Relaxed structures from a DFT study of Cl on Te's site at the coherent twin boundary on (111) in CdTe (F-43m)

They can include metastable forms and reference structures, such as a clean host or a free molecule. Learned potentials proposed many of the starting structures, and made any amorphous part.

A guest at one site (Cd120ClTe119, charge +1), relaxed in r2SCAN:
240
Lattice="13.9106 -8.0313 0 0 16.0625 0 0 0 37.8799" pbc="T T T"
Te 11.606 -4.024 2.847
Te 0.001 0.001 2.848
Te 4.635 0.001 2.849
Te 9.279 -0.002 2.821
Te 13.909 0.006 2.821
Te 2.318 4.014 2.848
Te 6.941 4.008 2.847
Te 11.588 4.011 2.821
Te 4.638 8.037 2.821
Te 9.268 8.03 2.821
Te 6.96 12.043 2.821
Te 2.318 12.063 2.848
Cd 6.965 -1.344 3.748
Cd 2.318 6.704 3.747
Cd 11.583 6.687 3.747
Cd 2.318 -1.326 3.796
Cd 11.596 -1.338 3.759
Cd 0.01 2.671 3.797
Cd 4.626 2.671 3.796
Cd 9.272 2.673 3.759
Cd 13.908 2.681 3.759
Cd 6.951 6.693 3.759
Cd 4.639 10.712 3.759
Cd 9.276 10.705 3.759
Te 6.973 -1.349 6.598
Te 11.593 -1.335 6.609
Te 9.276 2.674 6.609
Te 13.907 2.676 6.609
Te 2.318 6.713 6.597
Te 6.954 6.696 6.609
Te 11.574 6.682 6.597
Te 4.641 10.708 6.609
Te 9.271 10.705 6.609
Te 13.907 -5.352 6.671
Te 4.64 2.679 6.671
Te 2.318 14.721 6.671
Cd 4.668 -2.686 7.543
Cd 2.318 1.34 7.498
Cd 6.979 1.316 7.544
Cd 13.879 5.345 7.543
Cd 0.008 5.387 7.544
Cd 4.629 5.386 7.544
Cd 11.568 9.347 7.544
Cd 9.287 -2.684 7.56
Cd 11.592 1.339 7.564
Cd 9.261 5.347 7.559
Cd 2.318 9.385 7.56
Cd 6.955 9.37 7.564
Te 9.295 -2.69 10.407
Te 4.651 -2.635 10.394
Cl 2.316 1.342 10.413
Te 6.924 1.305 10.394
Te 11.591 1.338 10.411
Te 0.044 5.344 10.394
Te 4.593 5.345 10.394
Te 9.252 5.342 10.406
Te 13.895 5.396 10.394
Te 11.623 9.337 10.394
Te 2.318 9.395 10.407
Te 6.956 9.37 10.411
Cd 13.852 -5.319 11.372
Cd 6.992 -1.359 11.391
Cd 11.613 -1.347 11.359
Cd 4.7 2.715 11.373
Cd 9.256 2.663 11.359
Cd 13.906 2.699 11.359
Cd 2.318 6.735 11.391
Cd 6.934 6.684 11.359
Cd 11.554 6.673 11.391
Cd 4.641 10.73 11.359
Cd 9.292 10.693 11.359
Cd 2.318 14.642 11.376
Te 2.318 -1.295 14.176
Te 6.973 -1.349 14.211
Te 11.608 -1.344 14.19
Te 0.038 2.655 14.174
Te 4.598 2.655 14.175
Te 9.261 2.665 14.19
Te 13.907 2.694 14.19
Te 2.318 6.713 14.211
Te 6.939 6.688 14.19
Te 11.574 6.682 14.211
Te 4.641 10.725 14.19
Te 9.286 10.697 14.19
Cd 11.608 -4.025 15.129
Cd 6.939 4.006 15.129
Cd 2.318 12.065 15.13
Cd 4.663 -0.014 15.164
Cd 9.293 -0.007 15.159
Cd 13.906 0.02 15.159
Cd 2.318 4.045 15.163
Cd 11.577 4.002 15.159
Cd 9.254 8.025 15.159
Cd 13.884 8.017 15.163
Cd 4.641 8.051 15.159
Cd 6.97 12.033 15.159
Te 6.962 -4.019 17.987
Te 11.604 -4.023 17.961
Te -0.001 0 17.984
Te 4.638 -0.001 17.985
Te 9.28 -0.004 17.987
Te 2.318 4.017 17.984
Te 6.943 4.008 17.961
Te 11.586 4.012 17.986
Te 0 8.038 17.987
Te 4.637 8.038 17.986
Te 9.268 8.027 17.987
Te 2.318 12.061 17.962
Cd 9.287 -2.685 18.931
Cd 13.908 -2.672 18.936
Cd 2.318 1.339 18.938
Cd 6.961 1.338 18.936
Cd 11.592 1.338 18.949
Cd 9.261 5.346 18.931
Cd 13.907 5.35 18.936
Cd 4.639 5.359 18.936
Cd 2.319 9.384 18.931
Cd 6.955 9.37 18.949
Cd 11.586 9.369 18.936
Cd 4.64 13.381 18.936
Te 11.592 -6.693 21.767
Te 4.637 -2.677 21.767
Te 9.279 -2.68 21.764
Te 2.319 1.338 21.768
Te 6.956 1.338 21.767
Te 11.592 1.338 21.778
Te 0 5.354 21.767
Te 4.637 5.354 21.767
Te 9.269 5.351 21.764
Te 2.319 9.375 21.764
Te 6.955 9.37 21.778
Te 0 13.385 21.767
Cd 9.276 -5.354 22.724
Cd 2.319 -1.339 22.72
Cd 6.959 -1.341 22.716
Cd 11.593 -1.34 22.724
Cd 0 2.677 22.72
Cd 4.637 2.677 22.72
Cd 9.272 2.677 22.724
Cd 2.319 6.697 22.716
Cd 6.955 6.691 22.724
Cd 11.589 6.69 22.715
Cd 0.001 10.71 22.724
Cd 4.636 10.709 22.724
Te 9.275 -5.355 25.558
Te 2.319 -1.338 25.555
Te 6.956 -1.339 25.552
Te 11.593 -1.34 25.558
Te 0.001 2.676 25.555
Te 4.636 2.676 25.555
Te 9.273 2.677 25.558
Te 2.319 6.693 25.551
Te 6.955 6.692 25.558
Te 11.591 6.692 25.551
Te 0.001 10.709 25.558
Te 4.637 10.709 25.558
Cd 6.956 -4.015 26.509
Cd 11.594 -4.017 26.509
Cd 4.639 -0.001 26.508
Cd 9.273 -0.001 26.509
Cd 2.319 4.017 26.508
Cd 6.954 4.015 26.509
Cd 11.592 4.016 26.509
Cd 0.001 8.031 26.509
Cd 4.636 8.031 26.509
Cd 9.274 8.03 26.509
Cd 13.909 8.03 26.508
Cd 2.319 12.048 26.509
Te 6.957 -4.015 29.353
Te 11.594 -4.017 29.353
Te -0.001 -0.001 29.352
Te 4.639 -0.001 29.352
Te 9.274 -0.002 29.353
Te 2.319 4.017 29.352
Te 6.954 4.014 29.353
Te 11.591 4.016 29.353
Te 0.001 8.032 29.353
Te 4.636 8.032 29.353
Te 9.274 8.03 29.353
Te 2.319 12.049 29.353
Cd 9.276 -5.355 30.296
Cd 2.319 -1.337 30.298
Cd 6.956 -1.339 30.301
Cd 11.594 -1.34 30.296
Cd 0.002 2.676 30.298
Cd 4.636 2.676 30.298
Cd 9.273 2.676 30.296
Cd 2.319 6.693 30.301
Cd 6.955 6.692 30.296
Cd 11.592 6.692 30.301
Cd 0 10.71 30.296
Cd 4.637 10.71 30.296
Te 9.277 -5.356 33.138
Te 2.319 -1.337 33.141
Te 6.958 -1.34 33.143
Te 11.595 -1.341 33.138
Te 0.002 2.676 33.141
Te 4.636 2.676 33.141
Te 9.271 2.675 33.138
Te 2.319 6.695 33.143
Te 6.953 6.691 33.138
Te 11.59 6.691 33.143
Te 0.001 10.711 33.138
Te 4.637 10.712 33.138
Cd 11.595 -6.694 34.082
Cd 4.637 -2.675 34.082
Cd 9.278 -2.68 34.08
Cd 2.319 1.338 34.083
Cd 6.954 1.338 34.082
Cd 11.592 1.338 34.071
Cd 0.002 5.353 34.082
Cd 4.636 5.353 34.082
Cd 9.27 5.352 34.08
Cd 2.319 9.374 34.08
Cd 6.956 9.37 34.07
Cd 0.001 13.387 34.082
Te 11.595 -6.695 36.93
Te 4.637 -2.674 36.93
Te 9.283 -2.683 36.928
Te 2.319 1.338 36.932
Te 6.952 1.336 36.93
Te 11.592 1.338 36.916
Te 9.265 5.349 36.927
Te 0.004 5.353 36.93
Te 4.634 5.353 36.93
Te 2.319 9.38 36.927
Te 6.956 9.37 36.916
Te 0 13.389 36.93
Cd 6.958 -4.017 37.852
Cd 11.6 -4.02 37.873
Cd 0.003 0.001 37.873
Cd 4.635 0.001 37.873
Cd 9.276 -0.002 37.852
Cd 2.319 4.013 37.873
Cd 6.948 4.011 37.874
Cd 11.589 4.014 37.852
Cd 0.001 8.034 37.852
Cd 4.637 8.034 37.852
Cd 9.271 8.029 37.852
Cd 2.319 12.056 37.874

A guest at one site (Cd120ClTe119, charge +1), relaxed in r2SCAN:
240
Lattice="13.9106 -8.0313 0 0 16.0625 0 0 0 37.8799" pbc="T T T"
Cd 4.638 0.013 0.005
Cd 2.331 4.008 0.005
Cd 6.944 4.008 0.004
Te 6.96 -4.018 2.823
Te 11.59 -4.018 2.823
Te 9.288 -0.008 2.815
Te 11.597 4.013 2.823
Te 0.001 8.035 2.823
Te 4.638 8.046 2.814
Te 9.274 8.035 2.824
Te 13.898 8.023 2.815
Te 2.316 12.045 2.823
Te 4.638 -0.001 2.877
Te 2.319 4.015 2.877
Te 6.957 4.016 2.876
Cd 4.639 2.677 3.712
Cd 9.275 -5.355 3.776
Cd 13.89 -5.373 3.752
Cd 6.983 -1.348 3.751
Cd 11.604 -1.345 3.766
Cd 9.296 2.659 3.752
Cd 2.325 6.72 3.751
Cd 6.95 6.72 3.751
Cd 11.582 6.686 3.767
Cd 0.001 10.708 3.776
Cd 4.638 10.721 3.767
Cd 2.292 14.715 3.751
Te 9.274 -5.354 6.618
Te 2.355 -1.325 6.597
Te 6.919 -1.324 6.596
Te 11.576 -1.329 6.607
Te 0.032 2.701 6.597
Cl 4.637 2.674 6.628
Te 9.243 2.701 6.597
Te 2.312 6.654 6.597
Te 6.963 6.654 6.596
Te 11.609 6.703 6.608
Te -0.001 10.709 6.618
Te 4.637 10.689 6.607
Cd 11.61 -6.682 7.567
Cd 9.257 -2.667 7.568
Cd 13.88 -2.66 7.589
Cd 2.256 1.3 7.596
Cd 7.019 1.301 7.594
Cd 11.575 1.348 7.568
Cd 4.638 5.437 7.597
Cd 9.305 5.371 7.589
Cd 2.318 9.351 7.567
Cd 6.956 9.351 7.568
Cd 0.017 13.396 7.568
Cd 4.637 13.351 7.588
Te 11.597 -6.689 10.403
Te 9.268 -2.673 10.403
Te 13.902 -2.672 10.415
Te 11.586 1.342 10.404
Te 2.342 1.354 10.4
Te 6.93 1.354 10.399
Te 4.636 5.326 10.401
Te 9.28 5.36 10.415
Te 2.318 9.365 10.403
Te 6.954 9.364 10.403
Te 0.004 13.39 10.403
Te 4.636 13.378 10.415
Cd 9.273 -5.353 11.36
Cd 13.907 -5.349 11.361
Cd 6.952 -1.342 11.361
Cd 11.58 -1.331 11.37
Cd 4.637 2.677 11.417
Cd 9.275 2.683 11.361
Cd 2.313 6.694 11.361
Cd 6.959 6.693 11.361
Cd 11.602 6.7 11.371
Cd -0.001 10.709 11.36
Cd 4.636 10.697 11.37
Cd 2.321 14.721 11.361
Te 9.273 -5.353 14.189
Te 2.316 -1.332 14.189
Te 6.956 -1.331 14.189
Te 11.592 -1.338 14.197
Te 0.003 2.674 14.189
Te 4.636 2.678 14.225
Te 9.268 2.674 14.189
Te 2.323 6.692 14.189
Te 6.949 6.692 14.189
Te 11.59 6.694 14.197
Te -0.001 10.71 14.189
Te 4.636 10.711 14.197
Cd 6.956 -4.011 15.145
Cd 11.593 -4.018 15.146
Cd 11.59 4.013 15.145
Cd 0.002 8.033 15.146
Cd 9.269 8.033 15.146
Cd 2.315 12.051 15.146
Cd 4.636 -0.01 15.16
Cd 9.275 0 15.155
Cd 2.308 4.023 15.16
Cd 6.964 4.022 15.16
Cd 4.636 8.035 15.155
Cd 13.908 8.031 15.154
Te 6.955 -4.013 17.978
Te 11.592 -4.016 17.978
Te -0.001 0.001 17.984
Te 4.636 -0.001 17.988
Te 9.273 0.001 17.984
Te 2.316 4.018 17.988
Te 6.956 4.017 17.989
Te 11.59 4.016 17.978
Te 0 8.032 17.978
Te 4.636 8.033 17.984
Te 9.271 8.032 17.978
Te 2.317 12.049 17.978
Cd 11.589 -6.692 18.933
Cd 9.274 -2.678 18.933
Cd 13.906 -2.674 18.937
Cd 2.317 1.339 18.938
Cd 6.955 1.339 18.938
Cd 11.593 1.34 18.933
Cd 4.636 5.356 18.938
Cd 9.276 5.357 18.937
Cd 13.908 5.353 18.933
Cd 2.316 9.372 18.933
Cd 6.955 9.373 18.933
Cd 4.636 13.383 18.937
Te 11.591 -6.692 21.768
Te 4.636 -2.678 21.771
Te 9.273 -2.677 21.768
Te 13.909 -2.676 21.771
Te 2.318 1.339 21.772
Te 6.955 1.339 21.772
Te 11.592 1.339 21.768
Te 4.636 5.355 21.772
Te 9.274 5.355 21.771
Te 2.317 9.371 21.768
Te 6.955 9.371 21.768
Te -0.001 13.385 21.768
Cd 9.273 -5.354 22.719
Cd 13.909 -5.354 22.718
Cd 2.317 -1.339 22.718
Cd 6.955 -1.339 22.718
Cd 11.59 -1.337 22.718
Cd 4.636 2.678 22.721
Cd 9.274 2.677 22.719
Cd 2.317 6.694 22.719
Cd 6.955 6.694 22.718
Cd 11.593 6.694 22.719
Cd -0.001 10.709 22.719
Cd 4.636 10.707 22.718
Te 9.274 -5.354 25.557
Te 2.318 -1.338 25.557
Te 6.956 -1.338 25.557
Te 11.591 -1.338 25.557
Te 0 2.676 25.557
Te 4.637 2.677 25.559
Te 9.273 2.676 25.557
Te 2.319 6.693 25.557
Te 6.954 6.693 25.557
Te 11.593 6.693 25.557
Te 0 10.708 25.557
Te 4.637 10.708 25.557
Cd 6.955 -4.015 26.504
Cd 11.593 -4.016 26.504
Cd 0 0 26.509
Cd 4.637 -0.001 26.506
Cd 9.274 0 26.509
Cd 2.318 4.016 26.506
Cd 6.956 4.016 26.506
Cd 11.591 4.016 26.505
Cd 0 8.03 26.504
Cd 4.637 8.031 26.509
Cd 9.273 8.03 26.505
Cd 2.319 12.047 26.504
Te 6.956 -4.014 29.352
Te 11.595 -4.017 29.352
Te 4.638 0 29.354
Te 9.277 -0.002 29.357
Te 2.32 4.015 29.354
Te 6.956 4.015 29.354
Te 11.591 4.014 29.352
Te 0.003 8.029 29.352
Te 4.638 8.033 29.357
Te 9.272 8.029 29.352
Te 13.909 8.029 29.357
Te 2.319 12.049 29.352
Cd 9.275 -5.355 30.287
Cd 2.319 -1.338 30.296
Cd 6.956 -1.338 30.296
Cd 11.597 -1.341 30.295
Cd 0.002 2.676 30.296
Cd 4.638 2.676 30.295
Cd 9.273 2.676 30.296
Cd 2.321 6.691 30.296
Cd 6.955 6.691 30.296
Cd 11.589 6.69 30.295
Cd 0.001 10.708 30.287
Cd 4.638 10.712 30.295
Te 9.275 -5.355 33.132
Te 2.319 -1.337 33.143
Te 6.957 -1.337 33.143
Te 11.602 -1.344 33.142
Te 0.003 2.675 33.143
Te 4.638 2.676 33.142
Te 9.273 2.675 33.143
Te 2.322 6.691 33.143
Te 6.954 6.691 33.143
Te 11.585 6.687 33.142
Te 0.001 10.708 33.132
Te 4.638 10.717 33.142
Cd 4.638 -2.669 34.087
Cd 9.277 -2.678 34.067
Cd 2.322 1.339 34.082
Cd 6.954 1.339 34.082
Cd 11.595 1.336 34.067
Cd 0.008 5.349 34.087
Cd 9.267 5.349 34.087
Cd 4.638 5.351 34.082
Cd 13.909 5.353 34.068
Cd 2.32 9.372 34.067
Cd 6.956 9.372 34.067
Cd 11.591 9.367 34.067
Te 4.638 -2.663 36.94
Te 9.278 -2.681 36.916
Te 2.321 1.339 36.937
Te 6.955 1.338 36.937
Te 11.598 1.336 36.916
Te 0.014 5.346 36.94
Te 9.261 5.346 36.941
Te 4.637 5.352 36.937
Te 13.908 5.35 36.916
Te 2.319 9.374 36.916
Te 6.957 9.374 36.916
Te 11.589 9.367 36.916
Cd 9.282 -0.004 37.844
Cd 4.638 8.038 37.843
Cd 13.905 8.027 37.843
Cd 6.958 -4.013 37.853
Cd 11.595 -4.02 37.853
Cd 11.592 4.011 37.853
Cd 0.005 8.031 37.853
Cd 9.271 8.031 37.853
Cd 2.317 12.049 37.853

A guest at one site (Cd120ClTe119, charge +1), relaxed in r2SCAN:
240
Lattice="13.9106 -8.0313 0 0 16.0625 0 0 0 37.8799" pbc="T T T"
Te 6.956 -4.01 2.833
Te 11.597 -4.019 2.833
Te 0 -0.001 2.83
Te 4.637 0 2.836
Te 9.274 -0.001 2.83
Te 2.319 4.015 2.836
Te 6.955 4.015 2.836
Te 11.587 4.012 2.833
Te 0.005 8.028 2.833
Te 4.637 8.032 2.83
Te 9.269 8.028 2.833
Te 2.318 12.052 2.833
Cd 9.274 -5.354 3.761
Cd 2.317 -1.334 3.774
Cd 6.958 -1.334 3.774
Cd 11.594 -1.34 3.761
Cd 0.004 2.672 3.774
Cd 4.637 2.677 3.767
Cd 9.271 2.672 3.774
Cd 2.324 6.692 3.774
Cd 6.95 6.692 3.774
Cd 11.591 6.692 3.761
Cd 0 10.708 3.761
Cd 4.637 10.71 3.761
Te 9.274 -5.354 6.61
Te 2.318 -1.329 6.626
Te 6.957 -1.329 6.626
Te 11.591 -1.338 6.609
Te 0.008 2.671 6.626
Te 4.637 2.677 6.625
Te 9.266 2.671 6.626
Te 2.328 6.689 6.626
Te 6.946 6.688 6.626
Te 11.594 6.693 6.609
Te 0 10.708 6.61
Te 4.637 10.707 6.609
Cd 11.59 -6.693 7.549
Cd 9.275 -2.679 7.549
Cd 13.909 -2.676 7.541
Cd 11.594 1.338 7.549
Cd 9.276 5.355 7.541
Cd 2.318 9.372 7.549
Cd 6.956 9.371 7.549
Cd -0.001 13.384 7.549
Cd 4.637 13.383 7.541
Cd 2.329 1.344 7.581
Cd 6.946 1.344 7.581
Cd 4.637 5.343 7.581
Te 9.276 -2.681 10.405
Te 13.899 -2.67 10.398
Te 11.597 1.338 10.405
Te 9.286 5.361 10.398
Te 13.908 5.35 10.405
Te 2.317 9.373 10.405
Te 6.957 9.373 10.405
Te 11.588 9.369 10.405
Te 4.637 13.372 10.398
Te 2.317 1.338 10.457
Te 6.957 1.338 10.458
Te 4.637 5.355 10.457
Cd 13.888 -5.337 11.332
Cd 6.952 -1.367 11.333
Cd 4.637 2.677 11.291
Cd 9.297 2.694 11.332
Cd 2.292 6.704 11.332
Cd 6.982 6.703 11.332
Cd 2.322 14.695 11.332
Cd 9.274 -5.355 11.357
Cd 11.583 -1.334 11.353
Cd 11.601 6.698 11.353
Cd 0 10.708 11.357
Cd 4.637 10.698 11.353
Te 9.274 -5.354 14.198
Te 2.311 -1.3 14.178
Te 6.963 -1.3 14.178
Te 11.61 -1.349 14.194
Te 0.03 2.651 14.178
Cl 4.637 2.677 14.195
Te 9.244 2.651 14.178
Te 2.356 6.68 14.178
Te 6.918 6.68 14.178
Te 11.575 6.682 14.194
Te 0 10.708 14.198
Te 4.637 10.729 14.194
Cd 6.958 -3.995 15.146
Cd 11.609 -4.028 15.146
Cd 11.576 4.003 15.146
Cd 0.019 8.023 15.146
Cd 9.255 8.023 15.146
Cd 2.316 12.068 15.146
Cd 4.637 -0.076 15.168
Cd 9.304 -0.018 15.168
Cd 2.253 4.053 15.168
Cd 7.022 4.054 15.169
Cd 13.88 8.013 15.168
Cd 4.637 8.066 15.168
Te 6.959 -4 17.977
Te 11.604 -4.026 17.977
Te 4.637 0.045 17.967
Te 9.29 -0.009 17.991
Te 2.358 3.993 17.967
Te 6.916 3.993 17.968
Te 11.581 4.005 17.977
Te 0.015 8.026 17.977
Te 4.637 8.05 17.991
Te 9.259 8.026 17.977
Te 13.895 8.022 17.991
Te 2.315 12.063 17.977
Cd 4.637 -2.659 18.916
Cd 9.288 -2.689 18.944
Cd 11.61 1.332 18.944
Cd 0.016 5.345 18.916
Cd 9.258 5.345 18.917
Cd 13.897 5.342 18.944
Cd 2.315 9.388 18.944
Cd 6.959 9.388 18.944
Cd 11.575 9.363 18.944
Cd 2.29 1.322 18.954
Cd 6.984 1.322 18.954
Cd 4.637 5.387 18.954
Te 4.637 -2.664 21.749
Te 0.012 5.347 21.749
Te 9.262 5.347 21.749
Te 9.28 -2.68 21.772
Te 2.317 1.338 21.774
Te 6.957 1.338 21.774
Te 11.598 1.335 21.772
Te 4.637 5.356 21.774
Te 13.905 5.351 21.772
Te 2.32 9.376 21.772
Te 6.955 9.376 21.772
Te 11.587 9.366 21.772
Cd 9.274 -5.354 22.732
Cd 13.904 -5.355 22.724
Cd 6.959 -1.344 22.724
Cd 11.605 -1.346 22.717
Cd 4.637 2.677 22.725
Cd 9.281 2.677 22.724
Cd 2.316 6.698 22.724
Cd 6.959 6.698 22.724
Cd 11.58 6.685 22.717
Cd 0 10.708 22.732
Cd 4.637 10.723 22.717
Cd 2.315 14.718 22.724
Te 11.597 -1.342 25.55
Te 11.588 6.69 25.55
Te 4.637 10.713 25.55
Te 9.274 -5.355 25.561
Te 2.318 -1.339 25.554
Te 6.956 -1.339 25.554
Te 0 2.677 25.554
Te 4.637 2.677 25.555
Te 9.274 2.677 25.554
Te 2.319 6.693 25.554
Te 6.956 6.693 25.554
Te 0 10.708 25.561
Cd 6.955 -4.016 26.514
Cd 11.593 -4.016 26.514
Cd 4.637 -0.001 26.511
Cd 9.278 -0.003 26.507
Cd 2.318 4.016 26.511
Cd 6.956 4.016 26.511
Cd 11.592 4.016 26.514
Cd 0 8.03 26.514
Cd 4.637 8.035 26.507
Cd 9.274 8.03 26.514
Cd 13.907 8.029 26.507
Cd 2.319 12.047 26.514
Te -0.001 -0.001 29.347
Te 9.275 -0.001 29.347
Te 4.637 8.032 29.347
Te 6.955 -4.016 29.353
Te 11.593 -4.016 29.353
Te 4.637 -0.001 29.351
Te 2.319 4.015 29.351
Te 6.956 4.015 29.351
Te 11.592 4.015 29.353
Te 0 8.03 29.353
Te 9.274 8.03 29.353
Te 2.319 12.047 29.353
Cd 9.274 -5.355 30.3
Cd 2.318 -1.338 30.3
Cd 6.957 -1.338 30.3
Cd 11.592 -1.339 30.302
Cd 0.001 2.675 30.3
Cd 4.637 2.677 30.299
Cd 9.274 2.675 30.3
Cd 2.32 6.693 30.3
Cd 6.954 6.693 30.3
Cd 11.593 6.693 30.302
Cd 0 10.708 30.3
Cd 4.637 10.707 30.302
Te 9.274 -5.355 33.139
Te 2.318 -1.338 33.138
Te 6.956 -1.338 33.138
Te 11.593 -1.339 33.139
Te 0 2.676 33.138
Te 4.637 2.677 33.138
Te 9.274 2.676 33.138
Te 2.32 6.693 33.138
Te 6.955 6.693 33.138
Te 11.592 6.692 33.139
Te 0 10.708 33.139
Te 4.637 10.708 33.139
Cd 11.592 -6.693 34.083
Cd 4.637 -2.676 34.081
Cd 9.274 -2.678 34.083
Cd 2.319 1.339 34.083
Cd 6.955 1.338 34.083
Cd 11.593 1.338 34.083
Cd 0.001 5.353 34.081
Cd 4.637 5.353 34.083
Cd 9.273 5.353 34.081
Cd 2.319 9.37 34.083
Cd 6.956 9.37 34.083
Cd 0 13.385 34.083
Te 4.637 -2.676 36.925
Te 9.276 -2.678 36.926
Te 2.319 1.339 36.926
Te 6.955 1.339 36.926
Te 11.594 1.337 36.926
Te 0.002 5.353 36.925
Te 4.637 5.353 36.926
Te 9.273 5.353 36.925
Te 13.909 5.353 36.926
Te 2.319 9.371 36.926
Te 6.955 9.372 36.926
Te 11.591 9.368 36.926
Cd 6.956 -4.013 37.866
Cd 11.595 -4.018 37.866
Cd 0 0 37.863
Cd 4.637 0 37.868
Cd 9.274 0 37.863
Cd 2.319 4.015 37.868
Cd 6.955 4.015 37.868
Cd 11.59 4.014 37.866
Cd 0.003 8.03 37.866
Cd 4.637 8.031 37.863
Cd 9.271 8.03 37.866
Cd 2.319 12.049 37.866
